Relaxed structures from a DFT study of a C vacancy near the interface of SiO2 on the polar faces of 4H-SiC

They can include metastable forms and reference structures, such as a clean host or a free molecule. Learned potentials proposed many of the starting structures, and made any amorphous part.

A periodic cell (C90H8O63Si120, charge -2), relaxed in r2SCAN:
281
Lattice="11.0972 0 0 -0.4268 11.089 0 -0.8096 0.6209 25.9901" pbc="T T T"
C 4.054 4.643 0.492
C 4.924 1.641 0.634
C 3.162 7.631 0.615
C 7.953 1.049 0.722
C 1.877 2.388 0.744
C 0.965 5.308 0.717
C 6.15 6.87 0.689
C 8.267 9.034 0.693
C 2.31 10.566 0.744
C 10.843 0.115 0.756
C 10.005 3.059 0.775
C 7.024 3.897 0.764
C 9.175 6.074 0.798
C 0.173 8.295 0.788
C 5.294 9.822 0.768
Si 3.616 2.905 1.225
Si 2.746 5.86 1.165
Si 6.588 2.182 1.34
Si 5.73 5.137 1.289
Si 7.845 7.328 1.346
Si 4.868 8.092 1.326
Si 1.886 8.824 1.334
Si 7.023 10.328 1.263
Si 1.451 0.667 1.371
Si 0.597 3.586 1.375
Si 8.728 4.325 1.381
Si -0.235 6.591 1.425
Si 9.974 9.504 1.373
Si 4.025 11.049 1.353
Si 9.624 1.371 1.486
C 3.609 2.906 3.146
C 2.74 5.85 3.111
C 1.457 0.675 3.244
C 6.583 2.158 3.22
C 0.607 3.615 3.246
C 8.724 4.364 3.247
C 5.717 5.119 3.182
C 7.864 7.326 3.222
C 4.866 8.079 3.203
C 1.893 8.811 3.216
C 9.987 9.526 3.247
C 7.022 10.319 3.177
C 4.023 11.043 3.225
C 9.59 1.393 3.314
C -0.234 6.578 3.273
Si 3.173 1.185 3.85
Si 5.298 3.394 3.837
Si 2.328 4.132 3.815
Si 4.436 6.348 3.821
Si 1.484 7.077 3.844
Si 6.578 8.578 3.834
Si 6.159 0.436 3.856
Si 0.198 1.902 3.913
Si 8.287 2.64 3.883
Si 10.433 4.85 3.886
Si 7.426 5.601 3.851
Si 9.569 7.81 3.886
Si 3.594 9.313 3.859
Si 0.606 10.032 3.875
Si 8.713 10.757 3.894
C 6.155 0.426 5.738
C 3.169 1.18 5.741
C 5.299 3.389 5.728
C 2.328 4.133 5.716
C 7.428 5.604 5.734
C 4.439 6.351 5.716
C 1.477 7.077 5.729
C 6.574 8.574 5.726
C 3.591 9.311 5.744
C 0.185 1.905 5.777
C 8.285 2.64 5.753
C 10.429 4.855 5.756
C 9.569 7.813 5.759
C 0.605 10.035 5.759
C 8.707 10.762 5.767
Si 1.466 0.677 6.399
Si 9.564 1.403 6.386
Si 6.575 2.147 6.375
Si 3.596 2.901 6.383
Si 0.626 3.634 6.382
Si 8.714 4.368 6.373
Si 5.714 5.119 6.363
Si 2.746 5.85 6.383
Si -0.231 6.583 6.373
Si 7.847 7.336 6.368
Si 4.866 8.077 6.377
Si 1.891 8.8 6.385
Si 9.994 9.538 6.4
Si 6.996 10.288 6.401
Si 4.021 11.034 6.389
C 9.561 1.401 8.247
C 6.573 2.141 8.24
C 8.717 4.367 8.239
C 5.711 5.125 8.235
C -0.231 6.587 8.238
C 7.84 7.344 8.233
C 1.459 0.679 8.268
C 3.595 2.897 8.262
C 0.631 3.633 8.25
C 2.741 5.848 8.268
C 4.864 8.078 8.261
C 1.885 8.794 8.256
C 9.989 9.542 8.272
C 6.989 10.293 8.282
C 4.013 11.034 8.267
Si 6.976 3.871 8.843
Si 9.142 6.125 8.833
Si 7.858 0.93 8.924
Si 4.87 1.67 8.931
Si 1.9 2.401 8.932
Si 10.027 3.113 8.857
Si 4.018 4.615 8.925
Si 1.038 5.351 8.918
Si 6.139 6.847 8.903
Si 3.168 7.572 8.925
Si 0.177 8.308 8.905
Si 8.27 9.061 8.915
Si 5.276 9.804 8.944
Si 2.305 10.523 8.902
Si -0.68 11.274 8.912
C 10.042 3.1 10.709
C 6.975 3.871 10.685
C 9.137 6.133 10.673
C 2.279 10.503 10.746
C 7.865 0.938 10.824
C 4.88 1.688 10.81
C 1.905 2.397 10.825
C 4.025 4.616 10.811
C 1.036 5.342 10.818
C 6.133 6.856 10.792
C 3.167 7.567 10.821
C 0.16 8.294 10.782
C 8.255 9.063 10.799
C 5.258 9.816 10.842
C -0.69 11.276 10.787
Si 8.723 4.364 11.11
Si 1.469 0.648 11.425
Si 5.75 5.112 11.403
Si -0.277 6.561 11.406
Si 7.85 7.317 11.402
Si 1.868 8.792 11.431
Si 9.98 9.549 11.402
Si 9.583 1.426 11.466
Si 6.592 2.179 11.457
Si 3.607 2.888 11.533
Si 0.61 3.607 11.465
Si 2.757 5.837 11.467
Si 4.857 8.097 11.501
Si 6.965 10.306 11.465
Si 3.926 11.075 11.513
C 8.752 4.354 12.829
C 1.532 0.575 13.241
C 5.814 5.113 13.283
C -0.314 6.512 13.302
C 7.864 7.292 13.296
C 1.8 8.706 13.291
C 9.962 9.547 13.265
C 6.939 10.327 13.343
C 9.624 1.452 13.444
C 6.673 2.239 13.374
C 3.646 2.873 13.422
C 0.594 3.593 13.404
C 2.777 5.818 13.369
C 4.856 8.094 13.444
Si 7.635 5.447 13.801
Si 9.567 7.809 13.847
Si 3.698 0.562 13.871
Si 8.384 2.887 13.876
Si 5.342 3.416 13.931
Si 10.214 4.772 13.853
Si 4.528 6.312 13.945
Si 1.395 7.01 13.904
Si 0.593 10.011 13.862
Si 8.686 10.795 13.929
Si 0.343 1.806 13.975
Si 2.317 4.093 14.02
Si 6.603 8.571 13.977
Si 6.076 0.566 14.051
Si 3.405 9.239 14.153
C 8.734 4.409 15.149
H 1.236 7.031 15.358
O 3.149 0.836 15.512
O 9.512 7.936 15.485
O 0.68 10.163 15.516
O 0.587 1.633 15.643
O 5.532 3.602 15.58
O 4.753 6.125 15.588
O 6.965 8.585 15.616
O 8.738 10.525 15.565
O 6.364 0.471 15.662
O 2.057 4.392 15.657
O 3.189 8.685 15.724
Si 1.704 0.48 16.123
Si 8.475 9.019 16.118
H 8.718 4.445 16.235
Si 5.186 4.861 16.518
H 10.502 1.7 17.074
Si 2.413 4.999 17.11
Si 6.279 0.771 17.207
O 2.406 6.607 17.247
Si 3.018 8.11 17.204
O 7.465 1.838 17.462
O 3.909 4.478 17.451
O 4.914 1.491 17.747
O 6.287 5.224 17.656
O 8.752 8.976 17.694
O 1.355 11.442 17.759
O 10.088 1.525 17.934
O 4.503 8.143 17.862
O 6.039 10.415 17.956
O 2.031 8.973 18.172
O 1.498 4.404 18.317
Si 8.709 2.174 18.41
O 8.852 3.796 18.543
O 8.999 6.517 18.748
Si 5.563 9.037 18.669
Si 8.403 8.02 18.935
Si 1.508 10.309 18.916
O 6.791 8.047 19.045
Si 4.59 2.193 19.168
Si 5.908 5.015 19.251
O 3.02 2.522 19.388
O 5.487 3.476 19.498
Si 8.754 5.096 19.499
Si 1.888 3.622 19.683
H 4.881 5.936 19.729
O 0.078 10.114 19.66
O 8.286 1.477 19.815
O 7.266 5.208 20.124
O 4.882 9.478 20.063
O 2.544 10.65 20.154
O 5.051 1.105 20.271
O 0.53 2.949 20.273
O 9.046 8.668 20.263
O 9.834 4.889 20.686
Si 4.087 10.731 20.672
Si -0.982 9.742 20.813
O 2.424 4.636 20.873
Si 8.71 1.191 21.328
Si -0.505 3.613 21.341
O 9.3 11.017 21.398
O 1.06 6.703 21.741
O 9.521 2.515 21.813
O -0.206 9.031 22.053
O 7.362 0.945 22.223
Si 1.664 5.256 22.167
O 4.515 10.681 22.243
O 0.429 4.237 22.536
Si 0.201 7.644 22.738
Si 5.625 11.539 23.066
O 9.967 6.81 23.19
O 2.552 5.543 23.492
O 5.225 1.592 23.83
O 1.141 7.918 24.036
O 8.833 4.471 24.091
O 4.093 3.71 24.214
O 9.772 2.043 24.332
O 5.087 5.997 24.306
O 3.931 8.184 24.26
O 6.67 8.261 24.269
O 2.379 10.118 24.324
O 8.705 10.384 24.33
O 6.159 10.67 24.31
O -0.005 11.244 24.324
O 2.622 1.584 24.352
Si 9.59 5.89 24.459
Si 3.68 5.189 24.602
Si 4.071 2.213 24.744
Si 5.318 7.522 24.816
Si 2.436 8.564 24.76
Si 7.31 9.683 24.834
Si 1.495 11.324 24.896
Si 9.631 11.631 24.888
Si 8.795 3.135 25.042
O 7.44 2.155 25.312
O -0.096 5.677 25.274
O 8.543 6.775 25.337
H 0.984 3.02 25.639
H 6.246 4.505 25.66
H -0.658 8.87 25.683
H 4.453 10.453 25.666

A periodic cell (C90H8O63Si120, charge -2), relaxed in r2SCAN:
281
Lattice="11.0972 0 0 -0.4268 11.089 0 -0.8096 0.6209 25.9901" pbc="T T T"
C 4.071 4.643 0.493
C 4.946 1.643 0.642
C 3.182 7.635 0.617
C 7.975 1.049 0.73
C 0.984 5.309 0.721
C 6.171 6.871 0.687
C 8.29 9.035 0.693
C 10.864 0.121 0.755
C 1.899 2.391 0.752
C 10.028 3.061 0.777
C 7.048 3.899 0.765
C 9.198 6.076 0.808
C 0.198 8.298 0.793
C 5.317 9.826 0.775
C 2.331 10.57 0.751
Si 3.639 2.907 1.233
Si 2.767 5.862 1.168
Si 6.612 2.185 1.344
Si 5.752 5.138 1.286
Si 7.868 7.33 1.348
Si 4.891 8.095 1.328
Si 1.91 8.828 1.341
Si 7.048 10.329 1.269
Si 1.473 0.671 1.378
Si 0.62 3.588 1.383
Si 8.752 4.327 1.387
Si -0.21 6.595 1.432
Si 9.998 9.508 1.374
Si 4.048 11.052 1.361
Si 9.648 1.374 1.492
C 2.769 5.855 3.115
C 6.615 2.163 3.225
C 3.639 2.911 3.154
C 5.747 5.123 3.181
C 7.896 7.331 3.224
C 4.897 8.083 3.206
C 1.925 8.818 3.223
C 10.021 9.532 3.25
C 7.055 10.323 3.182
C 4.054 11.048 3.233
C 1.488 0.68 3.252
C 9.623 1.399 3.322
C 0.637 3.62 3.255
C 8.756 4.368 3.254
C -0.201 6.584 3.28
Si 5.33 3.399 3.841
Si 2.36 4.139 3.822
Si 4.468 6.352 3.821
Si 6.612 8.582 3.836
Si 6.192 0.441 3.861
Si 3.205 1.191 3.858
Si 0.231 1.907 3.924
Si 8.321 2.644 3.891
Si 10.466 4.857 3.894
Si 7.458 5.606 3.853
Si 1.517 7.086 3.854
Si 9.603 7.817 3.89
Si 3.627 9.319 3.866
Si 0.64 10.039 3.884
Si 8.749 10.763 3.9
C 6.197 0.431 5.743
C 5.338 3.395 5.732
C 2.365 4.143 5.724
C 7.467 5.61 5.736
C 4.477 6.355 5.715
C 1.519 7.092 5.743
C 6.615 8.579 5.726
C 3.209 1.189 5.751
C 0.227 1.911 5.792
C 8.326 2.646 5.762
C 10.469 4.867 5.764
C 9.611 7.824 5.766
C 3.633 9.319 5.751
C 0.649 10.046 5.771
C 8.753 10.769 5.771
Si 1.511 0.684 6.418
Si 9.606 1.409 6.399
Si 6.614 2.152 6.382
Si 3.636 2.911 6.389
Si 0.665 3.645 6.39
Si 8.754 4.377 6.378
Si 5.754 5.126 6.364
Si 2.787 5.861 6.389
Si -0.189 6.597 6.383
Si 7.89 7.343 6.37
Si 4.909 8.078 6.373
Si 1.936 8.818 6.404
Si 10.04 9.549 6.412
Si 7.044 10.293 6.4
Si 4.064 11.042 6.397
C 6.616 2.147 8.246
C 8.762 4.378 8.241
C 5.754 5.131 8.233
C -0.18 6.607 8.25
C 7.894 7.351 8.234
C 4.914 8.075 8.249
C 1.516 0.69 8.299
C 9.608 1.406 8.262
C 3.637 2.911 8.271
C 0.671 3.648 8.259
C 2.785 5.864 8.277
C 1.942 8.824 8.286
C 10.049 9.557 8.286
C 7.051 10.297 8.272
C 4.071 11.043 8.277
Si 7.021 3.878 8.845
Si 9.194 6.134 8.84
Si 7.899 0.932 8.934
Si 4.915 1.683 8.94
Si 1.94 2.422 8.94
Si 10.065 3.124 8.863
Si 4.063 4.631 8.927
Si 1.08 5.367 8.925
Si 6.194 6.85 8.898
Si 3.219 7.589 8.931
Si 0.236 8.328 8.93
Si 8.332 9.066 8.92
Si 5.347 9.794 8.918
Si -0.625 11.287 8.937
Si 2.38 10.551 8.952
C 10.072 3.11 10.714
C 7.016 3.873 10.678
C 9.2 6.139 10.68
C 7.896 0.931 10.829
C 4.912 1.708 10.822
C 1.936 2.437 10.836
C 4.065 4.643 10.821
C 1.075 5.362 10.824
C 6.202 6.847 10.783
C 3.223 7.592 10.826
C 0.244 8.327 10.817
C 8.343 9.062 10.797
C 5.36 9.774 10.777
C 2.398 10.562 10.839
C -0.619 11.3 10.823
Si 8.754 4.373 11.114
Si 5.805 5.112 11.405
Si -0.223 6.589 11.422
Si 7.918 7.32 11.403
Si 10.05 9.569 11.434
Si 1.537 0.703 11.459
Si 9.598 1.434 11.471
Si 6.616 2.181 11.49
Si 3.63 2.933 11.515
Si 0.621 3.637 11.47
Si 2.788 5.872 11.466
Si 4.933 8.077 11.482
Si 1.959 8.846 11.468
Si 7.033 10.277 11.474
Si 4.163 11.05 11.524
C 8.75 4.344 12.834
C 1.559 0.721 13.319
C 5.835 5.104 13.283
C -0.254 6.558 13.319
C 7.94 7.27 13.29
C 1.952 8.856 13.342
C 10.04 9.598 13.303
C 6.956 10.234 13.314
C 9.573 1.454 13.428
C 6.572 2.199 13.352
C 0.56 3.638 13.417
C 2.78 5.897 13.361
C 4.949 7.998 13.404
C 3.572 3.04 13.454
Si 7.651 5.448 13.803
Si 8.294 2.86 13.864
Si 5.369 3.422 13.941
Si 10.194 4.8 13.865
Si 4.56 6.29 13.923
Si 1.457 7.126 13.916
Si 9.623 7.843 13.859
Si 6.675 8.523 13.944
Si 0.677 10.094 13.921
Si 8.63 10.789 13.935
Si 4.952 11.274 13.886
Si 0.219 1.877 14.004
Si 2.239 4.24 14.025
Si 3.287 1.288 14.104
Si 3.691 9.216 14.176
C 8.709 4.409 15.151
H 1.286 7.15 15.366
O 5.906 0.384 15.504
O 9.553 7.965 15.497
O 5.509 3.612 15.596
O 4.724 6.131 15.571
O 6.985 8.517 15.598
O 0.751 10.266 15.573
O 8.692 10.523 15.579
O 2.856 1.305 15.725
O 0.315 1.651 15.682
O 1.966 4.488 15.655
O 3.314 8.718 15.739
Si 8.465 9.005 16.124
H 8.683 4.456 16.236
Si 1.495 0.626 16.263
Si 5.145 4.881 16.515
Si 6.112 0.656 17.041
H 10.277 1.637 17.036
Si 2.359 5.054 17.117
O 2.345 6.66 17.249
Si 3.028 8.133 17.202
O 7.354 1.683 17.285
O 3.85 4.506 17.425
O 6.223 5.274 17.662
O 8.731 8.94 17.704
O 4.823 1.365 17.766
O 5.981 10.317 17.803
O 9.93 1.485 17.931
O 4.467 8.052 17.938
O 1.183 11.51 17.871
O 2.05 9.069 18.107
Si 8.504 2.086 18.334
O 1.456 4.439 18.322
O 8.623 3.714 18.484
Si 5.542 9.009 18.646
O 8.917 6.434 18.674
Si 8.374 7.949 18.918
Si 1.463 10.315 18.945
Si 4.555 2.154 19.145
O 6.768 8.034 19.062
Si 5.847 4.994 19.244
O 2.996 2.537 19.344
O 5.491 3.427 19.389
Si 8.654 5.021 19.439
Si 1.862 3.619 19.663
O 0.052 10.014 19.674
O 8.096 1.416 19.761
H 4.79 5.856 19.764
O 4.887 9.539 20.022
O 7.197 5.196 20.129
O 0.519 2.906 20.235
O 2.506 10.642 20.177
O 4.98 1.137 20.325
O 9.059 8.524 20.261
O 9.778 4.801 20.581
Si 4.057 10.738 20.68
Si 10.064 9.662 20.804
O 2.389 4.613 20.872
Si 8.624 1.132 21.248
Si -0.55 3.555 21.275
O 9.195 10.94 21.292
O 9.483 2.434 21.72
O 1.046 6.689 21.75
O -0.252 9.022 22.081
O 7.323 0.906 22.207
Si 1.617 5.222 22.163
O 4.487 10.644 22.249
O 0.356 4.213 22.481
Si 0.197 7.638 22.75
Si 5.601 11.504 23.065
O 9.97 6.795 23.199
O 2.509 5.473 23.499
O 5.219 1.563 23.837
O 1.157 7.92 24.033
O 8.834 4.469 24.097
O 4.135 3.707 24.222
O 9.786 2.049 24.316
O 5.068 6.006 24.29
O 3.945 8.201 24.261
O 6.688 8.251 24.271
O 2.388 10.127 24.328
O 8.711 10.395 24.326
O 6.157 10.649 24.31
O 0.007 11.247 24.328
O 2.625 1.599 24.366
Si 9.599 5.881 24.47
Si 3.674 5.179 24.595
Si 4.084 2.212 24.753
Si 5.326 7.523 24.812
Si 2.448 8.572 24.761
Si 7.323 9.679 24.833
Si 1.506 11.332 24.903
Si 9.642 11.639 24.884
Si 8.811 3.131 25.045
O 7.462 2.147 25.318
O -0.082 5.672 25.279
O 8.562 6.775 25.348
H 1.008 3.025 25.648
H 6.271 4.506 25.661
H -0.63 8.873 25.688
H 4.476 10.459 25.674

A periodic cell (C90H8O63Si120, charge -1, net moment 1 μB), relaxed in r2SCAN:
281
Lattice="11.0972 0 0 -0.4268 11.089 0 -0.8096 0.6209 25.9901" pbc="T T T"
C 4.07 4.645 0.495
C 4.944 1.645 0.645
C 3.181 7.637 0.618
C 7.974 1.05 0.733
C 0.983 5.311 0.724
C 6.17 6.873 0.69
C 8.289 9.037 0.695
C 10.863 0.123 0.756
C 1.898 2.393 0.756
C 10.026 3.062 0.779
C 7.047 3.901 0.768
C 9.197 6.079 0.81
C 0.197 8.301 0.796
C 5.317 9.828 0.778
C 2.33 10.572 0.753
Si 3.638 2.91 1.233
Si 2.766 5.865 1.166
Si 6.611 2.187 1.344
Si 5.751 5.14 1.285
Si 7.867 7.332 1.347
Si 4.89 8.097 1.327
Si 1.909 8.831 1.34
Si 7.047 10.332 1.269
Si 1.472 0.673 1.377
Si 0.618 3.589 1.383
Si 8.752 4.33 1.387
Si -0.211 6.598 1.433
Si 9.998 9.511 1.373
Si 4.047 11.054 1.36
Si 9.647 1.376 1.493
C 2.768 5.859 3.119
C 6.615 2.166 3.228
C 3.638 2.914 3.157
C 5.747 5.126 3.184
C 7.895 7.333 3.227
C 4.897 8.086 3.209
C 1.924 8.82 3.227
C 7.055 10.326 3.186
C 4.054 11.051 3.236
C 1.487 0.682 3.256
C 9.624 1.402 3.325
C 0.637 3.623 3.258
C 8.756 4.372 3.257
C -0.201 6.587 3.285
C 10.021 9.535 3.253
Si 5.33 3.403 3.839
Si 2.359 4.143 3.82
Si 4.468 6.355 3.82
Si 6.611 8.585 3.835
Si 6.192 0.444 3.858
Si 3.204 1.194 3.857
Si 0.232 1.909 3.924
Si 8.321 2.648 3.888
Si 10.466 4.86 3.893
Si 7.457 5.609 3.852
Si 1.517 7.09 3.854
Si 9.602 7.82 3.89
Si 3.626 9.322 3.865
Si 0.64 10.042 3.883
Si 8.749 10.766 3.898
C 6.197 0.435 5.746
C 5.338 3.4 5.735
C 2.365 4.148 5.726
C 7.466 5.614 5.741
C 4.476 6.359 5.719
C 1.519 7.097 5.75
C 6.614 8.582 5.73
C 3.21 1.192 5.755
C 0.23 1.913 5.797
C 8.328 2.65 5.764
C 10.47 4.87 5.769
C 9.61 7.827 5.77
C 3.633 9.323 5.755
C 0.649 10.049 5.776
C 8.754 10.773 5.774
Si 1.514 0.685 6.419
Si 9.608 1.412 6.394
Si 6.616 2.158 6.374
Si 3.635 2.916 6.383
Si 0.666 3.648 6.389
Si 8.755 4.381 6.376
Si 5.753 5.13 6.362
Si 2.787 5.865 6.388
Si -0.19 6.601 6.382
Si 7.889 7.346 6.368
Si 4.908 8.082 6.37
Si 1.937 8.823 6.406
Si 10.04 9.552 6.409
Si 7.045 10.297 6.394
Si 4.064 11.046 6.392
C 6.62 2.155 8.245
C 8.763 4.383 8.246
C 5.753 5.137 8.24
C 7.891 7.355 8.24
C 1.522 0.689 8.31
C 9.613 1.411 8.263
C 3.636 2.916 8.27
C 0.673 3.651 8.263
C 2.786 5.867 8.283
C -0.181 6.611 8.255
C 4.912 8.08 8.255
C 1.944 8.83 8.298
C 10.048 9.56 8.29
C 7.052 10.302 8.274
C 4.075 11.048 8.28
Si 7.022 3.887 8.838
Si 9.193 6.14 8.839
Si 7.904 0.939 8.92
Si 4.916 1.692 8.92
Si 1.942 2.424 8.939
Si 10.067 3.129 8.861
Si 4.061 4.633 8.925
Si 1.08 5.37 8.924
Si 6.19 6.857 8.899
Si 3.218 7.591 8.934
Si 0.236 8.331 8.928
Si 8.332 9.07 8.913
Si 5.348 9.798 8.909
Si -0.623 11.289 8.933
Si 2.391 10.554 8.962
C 10.075 3.116 10.718
C 7.018 3.889 10.681
C 9.194 6.146 10.685
C 7.904 0.941 10.824
C 4.925 1.728 10.802
C 1.939 2.433 10.842
C 4.062 4.639 10.829
C 1.074 5.364 10.829
C 6.19 6.858 10.794
C 3.22 7.592 10.838
C 0.241 8.331 10.818
C 8.341 9.066 10.8
C 5.371 9.78 10.778
C -0.615 11.299 10.825
C 2.428 10.567 10.878
Si 8.758 4.381 11.114
Si 6.629 2.204 11.445
Si 5.795 5.122 11.404
Si -0.227 6.591 11.42
Si 7.908 7.324 11.402
Si 10.048 9.569 11.426
Si 7.048 10.285 11.444
Si 1.541 0.698 11.46
Si 9.611 1.441 11.466
Si 3.633 2.925 11.511
Si 0.626 3.638 11.47
Si 2.785 5.868 11.471
Si 4.921 8.092 11.491
Si 1.953 8.838 11.476
Si 4.221 11.087 11.509
C 8.739 4.346 12.837
C 1.546 0.689 13.318
C 5.823 5.109 13.287
C -0.278 6.547 13.319
C 7.911 7.289 13.295
C 1.89 8.811 13.346
C 10.013 9.59 13.296
C 6.957 10.284 13.318
C 9.585 1.459 13.436
C 6.585 2.186 13.353
C 0.565 3.63 13.419
C 2.78 5.871 13.372
C 4.91 8.063 13.434
C 3.589 2.96 13.469
Si 5.839 0.39 13.761
Si 7.641 5.455 13.81
Si 8.328 2.873 13.881
Si 10.193 4.798 13.866
Si 4.543 6.314 13.94
Si 1.43 7.085 13.926
Si 9.603 7.837 13.862
Si 0.637 10.067 13.924
Si 8.665 10.798 13.943
Si 0.236 1.875 14.015
Si 5.353 3.431 13.956
Si 2.249 4.201 14.04
Si 6.647 8.542 13.965
Si 3.27 1.154 14.104
Si 3.551 9.252 14.223
C 8.711 4.411 15.157
O 5.908 0.417 15.445
H 1.264 7.103 15.375
O 9.541 7.965 15.497
O 5.516 3.62 15.6
O 4.728 6.141 15.579
O 6.98 8.551 15.605
O 0.702 10.241 15.575
O 8.696 10.531 15.58
O 2.891 1.196 15.721
O 0.358 1.654 15.688
O 1.975 4.449 15.663
O 3.247 8.71 15.769
Si 8.469 9.014 16.136
H 8.688 4.451 16.243
Si 1.496 0.584 16.276
Si 5.146 4.89 16.529
Si 6.117 0.66 17.013
H 10.31 1.679 17.054
Si 2.352 5.026 17.129
Si 2.988 8.109 17.236
O 7.379 1.656 17.252
O 2.32 6.632 17.251
O 3.852 4.501 17.427
O 4.836 1.383 17.724
O 6.226 5.283 17.666
O 8.741 8.95 17.71
O 5.94 10.296 17.731
O 9.942 1.488 17.931
O 4.442 8.035 17.936
O 1.188 11.483 17.877
O 2.01 9.033 18.142
Si 8.51 2.08 18.328
O 1.449 4.405 18.323
O 8.613 3.71 18.461
Si 5.529 9.001 18.62
O 8.916 6.433 18.661
Si 8.373 7.946 18.917
O 6.763 8.034 19.021
Si 1.447 10.297 18.973
Si 4.564 2.15 19.122
O 3.007 2.528 19.328
Si 5.859 4.988 19.253
O 5.508 3.417 19.368
Si 8.664 5.014 19.425
O 8.092 1.405 19.746
Si 1.865 3.597 19.672
O 0.031 10.022 19.689
H 4.798 5.84 19.777
O 4.896 9.544 19.996
O 7.213 5.189 20.127
O 0.53 2.874 20.245
O 2.506 10.628 20.184
O 4.99 1.12 20.285
O 9.042 8.519 20.265
O 9.802 4.786 20.548
Si 4.061 10.732 20.671
Si 10.045 9.657 20.82
O 2.389 4.603 20.869
Si 8.612 1.132 21.244
Si -0.545 3.542 21.27
O 9.174 10.934 21.299
O 9.471 2.435 21.707
O 1.046 6.684 21.748
O -0.263 9.014 22.085
O 7.308 0.918 22.198
Si 1.616 5.216 22.162
O 4.491 10.644 22.236
O 0.354 4.207 22.475
Si 0.197 7.631 22.752
Si 5.597 11.504 23.065
O 9.971 6.786 23.199
O 2.508 5.465 23.497
O 5.209 1.555 23.837
O 1.16 7.918 24.032
O 8.83 4.47 24.101
O 4.142 3.708 24.226
O 9.78 2.049 24.313
O 5.066 6.008 24.291
O 3.946 8.206 24.262
O 6.689 8.25 24.273
O 2.386 10.13 24.328
O 8.711 10.394 24.328
O 6.158 10.649 24.305
O 0.005 11.249 24.328
O 2.619 1.605 24.37
Si 9.598 5.88 24.473
Si 3.674 5.179 24.594
Si 4.08 2.214 24.755
Si 5.326 7.525 24.812
Si 2.448 8.575 24.759
Si 7.323 9.678 24.833
Si 1.504 11.335 24.903
Si 9.639 11.641 24.883
Si 8.807 3.131 25.045
O 7.458 2.147 25.322
O -0.083 5.671 25.283
O 8.564 6.778 25.352
H 1.006 3.027 25.651
H 6.27 4.509 25.663
H -0.631 8.875 25.691
H 4.475 10.462 25.676
